Relaxed structures: P4/mmm K2PdCl4(201) on Fm-3m RbH(110)

1 cell of K2PdCl4(201) on 3 of RbH(110), with [010] along [1-1-2]; the film is strained by +4.2% and −3.1% in the plane and +0.2% along its normal. The learned potential PET-MAD placed the film on the substrate, for up to three pairs of terminations. DFT then relaxed up to 6 Å on each side of the interface, with the rest of the substrate held and the rest of the film rigid, and the same atoms of each slab alone.

The interface (28 Cl, 27 H, 14 K, 7 Pd and 27 Rb atoms), relaxed in r2SCAN+rVV10:
103
Lattice="4.2148 5.9607 0 -8.4297 5.9607 0 0 0 51.2" pbc="T T F"
Rb -4.216 5.96 6.821
Rb -0.002 5.96 6.821
Rb 4.213 5.96 6.821
H -4.212 2.979 6.995
H 0.003 2.979 6.995
H -4.212 8.94 6.995
H -6.33 5.958 8.8
H -2.115 5.958 8.8
H 2.1 5.958 8.8
Rb -2.099 2.987 8.915
Rb -6.313 8.947 8.915
Rb -2.099 8.947 8.915
Rb -4.231 5.96 10.995
Rb -0.016 5.96 10.995
Rb 4.199 5.96 10.995
H 0 2.976 11.069
H -4.215 8.937 11.069
H 0 8.937 11.069
Rb -2.107 2.98 13.111
Rb 2.107 2.98 13.111
H -6.322 5.961 13.111
H -2.107 5.961 13.111
H 2.107 5.961 13.111
Rb -2.107 8.941 13.111
Rb 0 0 15.218
H -4.215 2.98 15.218
H 0 2.98 15.218
Rb -4.215 5.961 15.218
Rb 0 5.961 15.218
H -4.215 8.941 15.218
Rb -2.107 2.98 17.326
Rb 2.107 2.98 17.326
H -6.322 5.961 17.326
H -2.107 5.961 17.326
H 2.107 5.961 17.326
Rb -2.107 8.941 17.326
H -4.212 2.986 19.394
H -0.023 2.983 19.374
Rb -4.216 5.935 19.372
Rb -8.406 5.953 19.389
H -4.248 8.932 19.414
Rb 0.058 6 19.513
H -2.11 5.973 21.304
Rb 1.905 3.042 21.485
H -6.335 5.983 21.52
H 2.318 5.958 21.505
Rb -2.077 8.916 21.483
Rb -1.992 2.959 21.679
H -4.214 3.316 23.304
Rb -4.008 6.097 23.277
H -4.552 8.948 23.416
Rb -4.112 11.669 23.57
H 0.067 2.54 23.959
K -6.362 8.443 25.627
Rb -0.109 8.26 25.717
Cl -3.395 7.996 25.903
Cl -5.539 5.428 26.044
Pd -3.601 6.109 27.226
Cl 0.554 1.158 28.326
Cl 2.494 3.937 28.377
Cl -3.698 4.087 28.433
Cl -1.693 6.804 28.367
K -2.681 9.904 28.467
K -0.599 3.95 28.652
Pd -6.065 7.889 29.607
Cl -6.183 5.941 30.885
Cl -4.268 8.618 30.909
K -3.042 5.717 31.105
K 3.312 5.717 31.052
Cl -1.829 2.806 31.22
Cl 0.12 5.536 31.2
Pd 0.023 3.553 32.414
Cl -0.086 1.595 33.645
Cl 1.867 4.294 33.621
K -5.387 7.376 33.736
K 0.932 7.381 33.733
Cl -4.211 4.5 33.848
Cl -2.262 7.199 33.821
Pd -2.369 5.245 35.057
Cl -2.477 3.286 36.288
Cl -0.525 5.985 36.265
K 0.651 3.106 36.379
K -1.46 9.072 36.376
Cl -6.603 6.191 36.491
Cl -4.654 8.89 36.464
Pd -4.761 6.936 37.7
Cl -4.851 4.948 38.902
Cl -2.911 7.68 38.9
K -1.708 4.78 39.024
K -3.851 10.759 39.047
Cl -0.507 1.894 39.208
Cl 1.411 4.593 39.198
Pd 1.325 2.628 40.444
K -4.195 6.532 41.493
Cl -5.266 9.358 41.649
Cl -7.21 6.599 41.65
Cl -3.024 3.656 41.799
Cl -1.095 6.381 41.797
K 2.255 6.445 41.773
Pd -1.212 4.42 43.065
K -0.162 8.156 44.142
Cl -1.375 2.512 44.344
Cl 0.526 5.207 44.354

The strained slab of P4/mmm K2PdCl4(201) alone (28 Cl, 14 K and 7 Pd atoms), relaxed in r2SCAN+rVV10:
49
Lattice="4.2148 5.9607 0 -8.4297 5.9607 0 0 0 32" pbc="T T F"
Cl -5.362 5.308 6.745
Cl -3.44 8.03 6.747
K -6.373 8.062 6.769
Pd -3.623 6.118 8.045
K -2.603 9.871 9.151
Cl 0.487 1.165 9.286
Cl 2.423 3.898 9.284
Cl -3.733 4.182 9.322
Cl -1.838 6.87 9.327
K -0.695 4.053 9.525
Pd -6.133 7.897 10.543
Cl -6.242 5.964 11.81
Cl -4.343 8.641 11.806
K 3.263 5.726 11.934
K -3.099 5.745 11.974
Cl -1.855 2.832 12.131
Cl 0.078 5.551 12.122
Pd -0.018 3.576 13.33
Cl 1.826 4.316 14.537
Cl -0.126 1.618 14.561
K 0.891 7.404 14.649
Cl -2.303 7.222 14.737
K -5.428 7.398 14.652
Cl -4.252 4.523 14.764
Pd -2.41 5.267 15.973
Cl -2.518 3.309 17.204
Cl -0.566 6.008 17.18
K 0.61 3.129 17.295
K -1.5 9.095 17.292
Cl -6.644 6.214 17.407
Cl -4.694 8.913 17.38
Pd -4.801 6.959 18.616
Cl -4.891 4.971 19.818
Cl -2.951 7.703 19.816
K -1.748 4.803 19.94
K -3.892 10.782 19.962
Cl -0.547 1.917 20.123
Cl 1.371 4.616 20.114
Pd 1.285 2.651 21.36
K -4.235 6.555 22.409
Cl -7.251 6.622 22.566
Cl -5.306 9.38 22.565
Cl -3.065 3.679 22.715
Cl -1.136 6.404 22.713
K 2.214 6.468 22.689
Pd -1.252 4.443 23.981
K -0.202 8.179 25.058
Cl -1.416 2.534 25.26
Cl 0.485 5.23 25.27
